Relaxed structures: RbVN2

The amount of Nb in RbVN2 was varied, by putting it in place of one V atom in cells of 64, 32 and 16 atoms. In each cell the atoms and the lattice relaxed.

RbVN2 (Fd-3m), relaxed in AM05 (Quantum ESPRESSO):
{"group": "Fd-3m", "origin": 2, "cell": {"a": 8.243}, "sites": [["N", "16d", 0, 0, 0.5], ["Rb", "8a", 0.125, 0.125, 0.125], ["V", "8b", 0.125, 0.125, 0.625]]}

RbVN2 (Fd-3m), relaxed in vdW-DF3-opt1 (Quantum ESPRESSO):
{"group": "Fd-3m", "origin": 2, "cell": {"a": 8.232}, "sites": [["N", "16d", 0, 0, 0.5], ["Rb", "8a", 0.125, 0.125, 0.125], ["V", "8b", 0.125, 0.125, 0.625]]}

Nb substituting for V in RbVN2 (Fd-3m), 6.25% Nb, relaxed in HSE06 (our DFT code):
{"group": "F-43m", "cell": {"a": 16.487}, "sites": [["N", "16e", 0.0625, 0.0625, 0.4375], ["N", "16e", 0.0663, 0.0663, 0.9337], ["N", "48h", 0.0628, 0.1875, 0.3125], ["N", "48h", 0.0636, 0.1889, 0.8111], ["Nb", "4a", 0, 0, 0], ["Rb", "4c", 0.25, 0.25, 0.25], ["Rb", "4d", 0.25, 0.25, 0.75], ["Rb", "16e", 0.1251, 0.1251, 0.6251], ["Rb", "16e", 0.1282, 0.1282, 0.1282], ["Rb", "24f", 0, 0, 0.2507], ["V", "4b", 0, 0, 0.5], ["V", "16e", 0.1249, 0.1249, 0.3751], ["V", "16e", 0.1277, 0.1277, 0.8723], ["V", "24g", 0.0002, 0.25, 0.25]]}

Nb substituting for V in RbVN2 (Fd-3m), 6.25% Nb, relaxed in PBEsol (our DFT code):
{"group": "F-43m", "cell": {"a": 16.529}, "sites": [["N", "16e", 0.0625, 0.0625, 0.4375], ["N", "16e", 0.0662, 0.0662, 0.9338], ["N", "48h", 0.0628, 0.1875, 0.3125], ["N", "48h", 0.0637, 0.189, 0.811], ["Nb", "4a", 0, 0, 0], ["Rb", "4c", 0.25, 0.25, 0.25], ["Rb", "4d", 0.25, 0.25, 0.75], ["Rb", "16e", 0.1253, 0.1253, 0.6253], ["Rb", "16e", 0.1285, 0.1285, 0.1285], ["Rb", "24f", 0, 0, 0.2505], ["V", "4b", 0, 0, 0.5], ["V", "16e", 0.1249, 0.1249, 0.3751], ["V", "16e", 0.1278, 0.1278, 0.8722], ["V", "24g", 0.0003, 0.25, 0.25]]}

Nb substituting for V in RbVN2 (Fd-3m), 6.25% Nb, relaxed in r2SCAN (our DFT code):
{"group": "F-43m", "cell": {"a": 16.561}, "sites": [["N", "16e", 0.0625, 0.0625, 0.4375], ["N", "16e", 0.0662, 0.0662, 0.9338], ["N", "48h", 0.0628, 0.1875, 0.3125], ["N", "48h", 0.0637, 0.1889, 0.8111], ["Nb", "4a", 0, 0, 0], ["Rb", "4c", 0.25, 0.25, 0.25], ["Rb", "4d", 0.25, 0.25, 0.75], ["Rb", "16e", 0.1252, 0.1252, 0.6252], ["Rb", "16e", 0.1281, 0.1281, 0.1281], ["Rb", "24f", 0, 0, 0.2507], ["V", "4b", 0, 0, 0.5], ["V", "16e", 0.1249, 0.1249, 0.3751], ["V", "16e", 0.1277, 0.1277, 0.8723], ["V", "24g", 0.0002, 0.25, 0.25]]}

Nb substituting for V in RbVN2 (Fd-3m), 6.25% Nb, relaxed in vdW-DF3-opt1 (Quantum ESPRESSO):
{"group": "F-43m", "cell": {"a": 16.543}, "sites": [["N", "16e", 0.0625, 0.0625, 0.4375], ["N", "16e", 0.0662, 0.0662, 0.9338], ["N", "48h", 0.0628, 0.1875, 0.3125], ["N", "48h", 0.0637, 0.189, 0.811], ["Nb", "4a", 0, 0, 0], ["Rb", "4c", 0.25, 0.25, 0.25], ["Rb", "4d", 0.25, 0.25, 0.75], ["Rb", "16e", 0.1253, 0.1253, 0.6253], ["Rb", "16e", 0.1282, 0.1282, 0.1282], ["Rb", "24f", 0, 0, 0.2505], ["V", "4b", 0, 0, 0.5], ["V", "16e", 0.1249, 0.1249, 0.3751], ["V", "16e", 0.1278, 0.1278, 0.8722], ["V", "24g", 0.0003, 0.25, 0.25]]}

Nb substituting for V in RbVN2 (Fd-3m), 6.25% Nb, relaxed in r2SCAN+D3(BJ) (our DFT code):
{"group": "F-43m", "cell": {"a": 16.512}, "sites": [["N", "16e", 0.0625, 0.0625, 0.4375], ["N", "16e", 0.0662, 0.0662, 0.9338], ["N", "48h", 0.0628, 0.1875, 0.3125], ["N", "48h", 0.0636, 0.1889, 0.8111], ["Nb", "4a", 0, 0, 0], ["Rb", "4c", 0.25, 0.25, 0.25], ["Rb", "4d", 0.25, 0.25, 0.75], ["Rb", "16e", 0.1252, 0.1252, 0.6252], ["Rb", "16e", 0.128, 0.128, 0.128], ["Rb", "24f", 0, 0, 0.2507], ["V", "4b", 0, 0, 0.5], ["V", "16e", 0.1249, 0.1249, 0.3751], ["V", "16e", 0.1278, 0.1278, 0.8722], ["V", "24g", 0.0003, 0.25, 0.25]]}

Nb substituting for V in RbVN2 (Fd-3m), 12.5% Nb, relaxed in HSE06 (our DFT code):
{"group": "P-43m", "cell": {"a": 8.282}, "sites": [["N", "4e", 0.1324, 0.1324, 0.8676], ["N", "12i", 0.1278, 0.3778, 0.6222], ["Nb", "1a", 0, 0, 0], ["Rb", "1b", 0.5, 0.5, 0.5], ["Rb", "3d", 0, 0, 0.5], ["Rb", "4e", 0.2569, 0.2569, 0.2569], ["V", "3c", 0, 0.5, 0.5], ["V", "4e", 0.2552, 0.2552, 0.7448]]}

Nb substituting for V in RbVN2 (Fd-3m), 12.5% Nb, relaxed in PBEsol (our DFT code):
{"group": "P-43m", "cell": {"a": 8.302}, "sites": [["N", "4e", 0.1323, 0.1323, 0.8677], ["N", "12i", 0.1281, 0.3779, 0.6221], ["Nb", "1a", 0, 0, 0], ["Rb", "1b", 0.5, 0.5, 0.5], ["Rb", "3d", 0, 0, 0.5], ["Rb", "4e", 0.2577, 0.2577, 0.2577], ["V", "3c", 0, 0.5, 0.5], ["V", "4e", 0.2553, 0.2553, 0.7447]]}

Nb substituting for V in RbVN2 (Fd-3m), 12.5% Nb, relaxed in r2SCAN (our DFT code):
{"group": "P-43m", "cell": {"a": 8.318}, "sites": [["N", "4e", 0.1323, 0.1323, 0.8677], ["N", "12i", 0.1279, 0.3778, 0.6222], ["Nb", "1a", 0, 0, 0], ["Rb", "1b", 0.5, 0.5, 0.5], ["Rb", "3d", 0, 0, 0.5], ["Rb", "4e", 0.2567, 0.2567, 0.2567], ["V", "3c", 0, 0.5, 0.5], ["V", "4e", 0.2552, 0.2552, 0.7448]]}

Nb substituting for V in RbVN2 (Fd-3m), 12.5% Nb, relaxed in vdW-DF3-opt1 (Quantum ESPRESSO):
{"group": "P-43m", "cell": {"a": 8.309}, "sites": [["N", "4e", 0.1323, 0.1323, 0.8677], ["N", "12i", 0.128, 0.3779, 0.6221], ["Nb", "1a", 0, 0, 0], ["Rb", "1b", 0.5, 0.5, 0.5], ["Rb", "3d", 0, 0, 0.5], ["Rb", "4e", 0.2571, 0.2571, 0.2571], ["V", "3c", 0, 0.5, 0.5], ["V", "4e", 0.2554, 0.2554, 0.7446]]}

Nb substituting for V in RbVN2 (Fd-3m), 12.5% Nb, relaxed in r2SCAN+D3(BJ) (our DFT code):
{"group": "P-43m", "cell": {"a": 8.294}, "sites": [["N", "4e", 0.1323, 0.1323, 0.8677], ["N", "12i", 0.1279, 0.3778, 0.6222], ["Nb", "1a", 0, 0, 0], ["Rb", "1b", 0.5, 0.5, 0.5], ["Rb", "3d", 0, 0, 0.5], ["Rb", "4e", 0.2565, 0.2565, 0.2565], ["V", "3c", 0, 0.5, 0.5], ["V", "4e", 0.2553, 0.2553, 0.7447]]}

Nb substituting for V in RbVN2 (Fd-3m), 25% Nb, relaxed in HSE06 (our DFT code):
{"group": "P-4m2", "cell": {"a": 5.901, "c": 8.39}, "sites": [["N", "4j", 0, 0.2583, 0.8639], ["N", "4k", 0.2497, 0.5, 0.6191], ["Nb", "1a", 0, 0, 0], ["Rb", "1b", 0.5, 0.5, 0], ["Rb", "1d", 0, 0, 0.5], ["Rb", "2g", 0, 0.5, 0.2675], ["V", "1c", 0.5, 0.5, 0.5], ["V", "2g", 0, 0.5, 0.7395]]}

Nb substituting for V in RbVN2 (Fd-3m), 25% Nb, relaxed in PBEsol (our DFT code):
{"group": "P-4m2", "cell": {"a": 5.913, "c": 8.412}, "sites": [["N", "4j", 0, 0.2578, 0.8638], ["N", "4k", 0.2494, 0.5, 0.6188], ["Nb", "1a", 0, 0, 0], ["Rb", "1b", 0.5, 0.5, 0], ["Rb", "1d", 0, 0, 0.5], ["Rb", "2g", 0, 0.5, 0.2695], ["V", "1c", 0.5, 0.5, 0.5], ["V", "2g", 0, 0.5, 0.7394]]}

Nb substituting for V in RbVN2 (Fd-3m), 25% Nb, relaxed in r2SCAN (our DFT code):
{"group": "P-4m2", "cell": {"a": 5.926, "c": 8.426}, "sites": [["N", "4j", 0, 0.258, 0.864], ["N", "4k", 0.2496, 0.5, 0.6191], ["Nb", "1a", 0, 0, 0], ["Rb", "1b", 0.5, 0.5, 0], ["Rb", "1d", 0, 0, 0.5], ["Rb", "2g", 0, 0.5, 0.2671], ["V", "1c", 0.5, 0.5, 0.5], ["V", "2g", 0, 0.5, 0.7395]]}

Nb substituting for V in RbVN2 (Fd-3m), 25% Nb, relaxed in AM05 (Quantum ESPRESSO):
{"group": "P-4m2", "cell": {"a": 5.927, "c": 8.427}, "sites": [["N", "4j", 0, 0.258, 0.864], ["N", "4k", 0.2495, 0.5, 0.619], ["Nb", "1a", 0, 0, 0], ["Rb", "1b", 0.5, 0.5, 0], ["Rb", "1d", 0, 0, 0.5], ["Rb", "2g", 0, 0.5, 0.2689], ["V", "1c", 0.5, 0.5, 0.5], ["V", "2g", 0, 0.5, 0.7395]]}

Nb substituting for V in RbVN2 (Fd-3m), 25% Nb, relaxed in vdW-DF3-opt1 (Quantum ESPRESSO):
{"group": "P-4m2", "cell": {"a": 5.918, "c": 8.419}, "sites": [["N", "4j", 0, 0.2579, 0.8638], ["N", "4k", 0.2495, 0.5, 0.6188], ["Nb", "1a", 0, 0, 0], ["Rb", "1b", 0.5, 0.5, 0], ["Rb", "1d", 0, 0, 0.5], ["Rb", "2g", 0, 0.5, 0.2679], ["V", "1c", 0.5, 0.5, 0.5], ["V", "2g", 0, 0.5, 0.7393]]}

Nb substituting for V in RbVN2 (Fd-3m), 25% Nb, relaxed in r2SCAN+D3(BJ) (our DFT code):
{"group": "P-4m2", "cell": {"a": 5.908, "c": 8.403}, "sites": [["N", "4j", 0, 0.258, 0.8639], ["N", "4k", 0.2496, 0.5, 0.619], ["Nb", "1a", 0, 0, 0], ["Rb", "1b", 0.5, 0.5, 0], ["Rb", "1d", 0, 0, 0.5], ["Rb", "2g", 0, 0.5, 0.2666], ["V", "1c", 0.5, 0.5, 0.5], ["V", "2g", 0, 0.5, 0.7394]]}
